Relaxed crystal structures

KScTe4 (P4/nbm), relaxed in r2SCAN:
{"group": "P4/nbm", "origin": 2, "cell": {"a": 6.699, "c": 8.687}, "sites": [["K", "2a", 0.25, 0.25, 0], ["Sc", "2b", 0.25, 0.25, 0.5], ["Te", "8m", 0.1015, 0.8985, 0.2996]]}

MgTe2 (Pa-3), relaxed in r2SCAN:
{"group": "Pa-3", "cell": {"a": 7.085}, "sites": [["Mg", "4a", 0, 0, 0], ["Te", "8c", 0.3874, 0.3874, 0.3874]]}

CaTe2 (Pa-3), relaxed in r2SCAN:
{"group": "Pa-3", "cell": {"a": 7.574}, "sites": [["Ca", "4a", 0, 0, 0], ["Te", "8c", 0.3943, 0.3943, 0.3943]]}

BaTe2 (C2/c), relaxed in r2SCAN:
{"group": "C2/c", "cell": {"a": 10.814, "b": 5.319, "c": 9.91, "beta": 118.92}, "sites": [["Ba", "4e", 0, 0.1198, 0.25], ["Te", "8f", 0.1537, 0.3831, 0.0325]]}

MgTe2 (Pnnm), relaxed in r2SCAN:
{"group": "Pnnm", "cell": {"a": 5.806, "b": 7.104, "c": 4.441}, "sites": [["Mg", "2a", 0, 0, 0], ["Te", "4g", 0.1908, 0.3835, 0]]}

MgTe2 (P21/c), relaxed in r2SCAN:
{"group": "P2_1/c", "cell": {"a": 10.962, "b": 7.092, "c": 7.123, "beta": 103.47}, "sites": [["Mg", "2a", 0, 0, 0], ["Mg", "4e", 0.3299, 0.501, 0.1206], ["Te", "4e", 0.0746, 0.612, 0.914], ["Te", "4e", 0.2596, 0.3872, 0.4802], ["Te", "4e", 0.4025, 0.617, 0.7607]]}
